Relaxed structures: P63mc InN(11-20) on Ibam Ba2ZnAs2(110)

3 cells of InN(11-20) on 2 of Ba2ZnAs2(110), with [1-101] along [1-11]; the film is strained by −1.6% and −4.7% in the plane and +3.2% along its normal. The learned potential PET-MAD placed the film on the substrate, for up to three pairs of terminations. DFT then relaxed up to 6 Å on each side of the interface, with the rest of the substrate held and the rest of the film rigid, and the same atoms of each slab alone.

The interface (32 As, 32 Ba, 78 In, 78 N and 16 Zn atoms), relaxed in r2SCAN+rVV10:
236
Lattice="3.2715 7.5479 0 -9.8144 7.5479 0 0 0 60.48" pbc="T T F"
Ba -0.005 1.226 6.629
Ba -3.276 8.774 6.629
As -6.545 8.777 7.299
As -0.002 8.777 7.299
Ba -3.274 4.401 8.169
Ba -6.545 11.948 8.169
As -0.004 3.68 8.604
As -3.275 11.228 8.604
Zn -1.694 1.82 9.223
Zn -8.126 9.367 9.219
Zn -4.965 9.368 9.223
Zn -1.583 9.367 9.219
As -3.272 7.455 9.684
As -6.544 15.003 9.684
Ba -6.545 6.683 10.055
Ba -0.003 6.683 10.055
As -3.274 2.52 11.071
As -6.545 10.068 11.071
Ba 0 2.568 11.87
Ba -3.272 10.116 11.87
Ba -3.272 5.565 12.558
Ba -6.543 13.113 12.558
As -6.543 5.617 13.384
As 0 5.617 13.384
Ba -6.543 8.892 14.261
Ba 0 8.892 14.261
As 0 0.643 14.702
As -3.271 8.191 14.702
Zn -4.907 6.272 15.276
Zn -1.636 6.272 15.276
Zn 1.636 6.272 15.276
Zn -4.907 13.82 15.276
As -3.272 4.354 15.85
As -6.543 11.902 15.85
Ba 0 3.653 16.291
Ba -3.271 11.201 16.291
As -6.543 6.928 17.168
As 0 6.928 17.168
Ba -3.272 6.98 17.994
Ba -6.543 14.528 17.994
Ba -6.543 9.977 18.682
Ba 0 9.977 18.682
As 0 2.481 19.509
As -3.272 10.029 19.509
Ba -6.543 5.755 20.386
Ba 0 5.755 20.386
As -3.272 5.054 20.826
As -6.543 12.602 20.826
Zn -1.636 3.136 21.4
Zn -8.179 10.684 21.4
Zn -4.907 10.684 21.4
Zn -1.636 10.684 21.4
As -6.543 8.766 21.975
As 0 8.766 21.975
Ba 0 0.517 22.415
Ba -3.271 8.065 22.415
As 0 3.792 23.292
As -3.271 11.339 23.292
Ba -3.272 3.844 24.119
Ba -6.543 11.392 24.119
Ba -6.543 6.84 24.806
Ba 0 6.84 24.806
As -3.168 6.833 25.627
As -6.652 14.38 25.745
Ba -3.232 10.161 26.539
Ba -0.024 2.779 26.721
As -6.508 9.509 26.839
As -0.027 9.435 27
Zn -4.896 7.461 27.393
Zn -8.117 7.585 27.431
Zn -1.632 7.391 27.599
Zn 1.587 7.536 27.655
As -6.514 5.639 27.943
As -0.079 5.673 28.738
Ba -6.329 12.535 28.666
Ba -3.422 4.907 28.973
As 0.161 0.805 29.19
As -3.424 8.242 29.225
Ba -6.466 8.339 30.078
Ba -0.109 8.542 30.196
N -3.002 5.102 31.715
In -0.812 5.443 31.694
N -7.884 6.364 31.784
In -3.551 7.197 31.778
In -9.154 8.101 31.844
N -5.403 10.361 31.772
N 0.073 3.554 31.909
N -2.088 8.75 31.989
In -3.283 10.437 31.957
N 1.839 7.989 32.061
In -5.887 12.338 32.235
In -1.585 2.497 32.487
N -4.945 7.425 33.516
In -6.699 6.156 33.581
N -8.062 8.998 33.631
In -5.938 9.353 33.646
N -2.67 11.679 33.613
In -3.812 4.502 33.653
N -0.512 6.476 33.667
In 1.058 3.492 33.777
In 1.582 6.869 33.814
In -1.181 8.519 33.848
N -7.241 12.522 33.816
N -3.021 2.543 33.977
N -3.208 5.357 35.547
In -1.085 5.604 35.541
N -7.746 6.184 35.503
In -4.008 7.336 35.519
In -8.649 8.135 35.527
N -5.33 10.311 35.501
In -3.203 10.718 35.503
N -0.148 3.673 35.556
N 2.317 7.839 35.585
N -2.396 8.732 35.587
In -6.096 12.329 35.614
In -1.749 2.275 35.654
N -2.918 2.412 37.376
In 0.919 3.523 37.377
In -3.77 4.378 37.376
In -6.714 6.039 37.377
N -0.43 6.579 37.376
In 1.682 6.894 37.376
N -5.099 7.444 37.376
In -1.262 8.555 37.377
N -8.063 9.095 37.376
In -5.951 9.41 37.376
N -2.611 11.611 37.376
N -7.28 12.476 37.376
In -1.807 2.265 39.203
N -0.191 3.67 39.203
N -3.156 5.321 39.203
In -1.044 5.636 39.203
N -7.825 6.186 39.203
In -3.988 7.297 39.203
N 2.296 7.837 39.203
In -8.677 8.152 39.203
N -2.373 8.701 39.203
N -5.337 10.353 39.203
In -3.225 10.668 39.203
In -6.169 12.329 39.203
N -2.918 2.412 41.029
In 0.919 3.523 41.029
In -3.77 4.378 41.029
In -6.714 6.039 41.029
N -0.43 6.579 41.029
In 1.682 6.894 41.029
N -5.099 7.444 41.029
In -1.262 8.555 41.029
N -8.063 9.095 41.029
In -5.951 9.41 41.029
N -2.611 11.611 41.029
N -7.28 12.476 41.029
In -1.807 2.265 42.856
N -0.191 3.67 42.855
N -3.156 5.321 42.855
In -1.044 5.636 42.855
N -7.825 6.186 42.855
In -3.988 7.297 42.856
N 2.296 7.837 42.855
In -8.677 8.152 42.855
N -2.373 8.701 42.855
N -5.337 10.353 42.855
In -3.225 10.668 42.855
In -6.169 12.329 42.856
N -2.918 2.412 44.682
In 0.919 3.523 44.682
In -3.77 4.378 44.682
In -6.714 6.039 44.682
N -0.43 6.579 44.682
In 1.682 6.894 44.682
N -5.099 7.444 44.682
In -1.262 8.555 44.682
N -8.063 9.095 44.682
In -5.951 9.41 44.682
N -2.611 11.611 44.682
N -7.28 12.476 44.682
In -1.807 2.265 46.508
N -0.191 3.67 46.508
N -3.156 5.321 46.508
In -1.044 5.636 46.508
N -7.825 6.186 46.508
In -3.988 7.297 46.508
N 2.296 7.837 46.508
In -8.677 8.152 46.508
N -2.373 8.701 46.508
N -5.337 10.353 46.508
In -3.225 10.668 46.508
In -6.169 12.329 46.508
N -2.918 2.412 48.335
In 0.919 3.523 48.335
In -3.77 4.378 48.335
In -6.714 6.039 48.335
N -0.43 6.579 48.335
In 1.682 6.894 48.335
N -5.099 7.444 48.335
In -1.262 8.555 48.335
N -8.063 9.095 48.335
In -5.951 9.41 48.335
N -2.611 11.611 48.335
N -7.28 12.476 48.335
In -1.796 2.263 50.138
In -1.048 5.624 50.138
In -3.976 7.295 50.138
In -8.681 8.14 50.138
In -3.229 10.656 50.138
In -6.157 12.327 50.138
N -0.179 3.665 50.168
N -3.162 5.312 50.167
N -7.813 6.181 50.168
N 2.29 7.828 50.167
N -2.36 8.697 50.168
N -5.343 10.344 50.167
N -2.92 2.42 51.969
In 0.937 3.526 52.015
In -3.785 4.376 52.018
In -6.697 6.042 52.015
N -0.436 6.577 51.974
In 1.667 6.892 52.018
N -5.101 7.452 51.969
In -1.244 8.558 52.015
N -8.07 9.093 51.974
In -5.966 9.408 52.018
N -2.617 11.609 51.974
N -7.282 12.484 51.969
In -1.596 2.223 53.616
In -1.151 5.433 53.619
In -3.777 7.255 53.616
In -8.785 7.949 53.619
In -3.332 10.465 53.619
In -5.957 12.287 53.616
N -0.117 3.669 53.867
N -3.214 5.286 53.868
N -7.751 6.185 53.867
N 2.239 7.802 53.868
N -2.298 8.701 53.867
N -5.395 10.318 53.868

The strained slab of P63mc InN(11-20) alone (78 In and 78 N atoms), relaxed in r2SCAN+rVV10:
156
Lattice="3.2715 7.5479 0 -9.8144 7.5479 0 0 0 35.84" pbc="T T F"
N -0.127 3.666 6.907
N -3.205 5.294 6.909
N -7.761 6.182 6.907
N 2.248 7.809 6.909
N -2.308 8.698 6.907
N -5.386 10.326 6.909
In -1.629 2.231 7.125
In -1.135 5.46 7.125
In -3.81 7.263 7.125
In -8.768 7.976 7.125
In -3.316 10.492 7.125
In -5.991 12.295 7.125
N -2.93 2.426 8.801
In 0.923 3.532 8.762
In -3.784 4.389 8.759
In -6.71 6.048 8.762
N -0.437 6.588 8.798
In 1.668 6.905 8.759
N -5.111 7.458 8.801
In -1.258 8.564 8.762
N -8.07 9.104 8.798
In -5.966 9.421 8.759
N -2.618 11.62 8.798
N -7.292 12.49 8.801
In -1.804 2.273 10.629
N -0.186 3.674 10.614
N -3.168 5.322 10.614
In -1.053 5.636 10.629
N -7.819 6.19 10.614
In -3.985 7.306 10.629
N 2.284 7.838 10.614
In -8.687 8.152 10.629
N -2.367 8.706 10.614
N -5.349 10.354 10.614
In -3.234 10.668 10.629
In -6.166 12.338 10.629
N -2.924 2.421 12.441
In 0.913 3.532 12.441
In -3.776 4.387 12.441
In -6.72 6.048 12.441
N -0.436 6.589 12.441
In 1.676 6.903 12.441
N -5.105 7.453 12.441
In -1.268 8.564 12.441
N -8.069 9.105 12.441
In -5.957 9.419 12.441
N -2.617 11.621 12.441
N -7.286 12.485 12.441
In -1.813 2.274 14.268
N -0.198 3.679 14.268
N -3.162 5.331 14.267
In -1.05 5.645 14.268
N -7.831 6.195 14.268
In -3.994 7.306 14.268
N 2.29 7.847 14.267
In -8.684 8.161 14.268
N -2.379 8.711 14.268
N -5.343 10.363 14.267
In -3.231 10.677 14.268
In -6.175 12.338 14.268
N -2.924 2.421 16.094
In 0.913 3.532 16.094
In -3.776 4.387 16.094
In -6.72 6.048 16.094
N -0.436 6.589 16.094
In 1.676 6.903 16.094
N -5.105 7.453 16.094
In -1.268 8.564 16.094
N -8.069 9.105 16.094
In -5.957 9.419 16.094
N -2.617 11.621 16.094
N -7.286 12.485 16.094
In -1.813 2.274 17.92
N -0.198 3.679 17.92
N -3.162 5.331 17.92
In -1.05 5.645 17.92
N -7.831 6.195 17.92
In -3.994 7.306 17.92
N 2.29 7.847 17.92
In -8.684 8.161 17.92
N -2.379 8.711 17.92
N -5.343 10.363 17.92
In -3.231 10.677 17.92
In -6.175 12.338 17.92
N -2.924 2.421 19.747
In 0.913 3.532 19.747
In -3.776 4.387 19.747
In -6.72 6.048 19.747
N -0.436 6.589 19.747
In 1.676 6.903 19.747
N -5.105 7.453 19.747
In -1.268 8.564 19.747
N -8.069 9.105 19.747
In -5.957 9.419 19.747
N -2.617 11.621 19.747
N -7.286 12.485 19.747
In -1.813 2.274 21.573
N -0.198 3.679 21.573
N -3.162 5.331 21.573
In -1.05 5.645 21.573
N -7.831 6.195 21.573
In -3.994 7.306 21.573
N 2.29 7.847 21.573
In -8.684 8.161 21.573
N -2.379 8.711 21.573
N -5.343 10.363 21.573
In -3.231 10.677 21.573
In -6.175 12.338 21.573
N -2.924 2.421 23.399
In 0.913 3.532 23.4
In -3.776 4.387 23.399
In -6.72 6.048 23.4
N -0.436 6.589 23.399
In 1.676 6.903 23.399
N -5.105 7.453 23.399
In -1.268 8.564 23.4
N -8.069 9.105 23.399
In -5.957 9.419 23.399
N -2.617 11.621 23.399
N -7.286 12.485 23.399
In -1.802 2.273 25.202
N -0.185 3.675 25.233
N -3.169 5.322 25.232
In -1.054 5.634 25.203
N -7.819 6.191 25.233
In -3.983 7.305 25.202
N 2.284 7.838 25.232
In -8.688 8.15 25.203
N -2.366 8.707 25.233
N -5.35 10.354 25.232
In -3.235 10.666 25.203
In -6.164 12.337 25.202
N -2.926 2.43 27.034
N -0.443 6.587 27.039
N -5.107 7.462 27.034
N -8.076 9.102 27.039
N -2.623 11.618 27.039
N -7.288 12.493 27.034
In 0.931 3.536 27.079
In -3.792 4.385 27.082
In -6.703 6.052 27.079
In 1.661 6.901 27.082
In -1.25 8.568 27.079
In -5.973 9.417 27.082
In -1.602 2.233 28.68
In -1.157 5.443 28.684
In -3.783 7.265 28.68
In -8.791 7.959 28.684
In -3.338 10.475 28.684
In -5.964 12.297 28.68
N -0.123 3.678 28.931
N -3.22 5.296 28.933
N -7.757 6.194 28.931
N 2.233 7.812 28.933
N -2.304 8.71 28.931
N -5.401 10.328 28.933
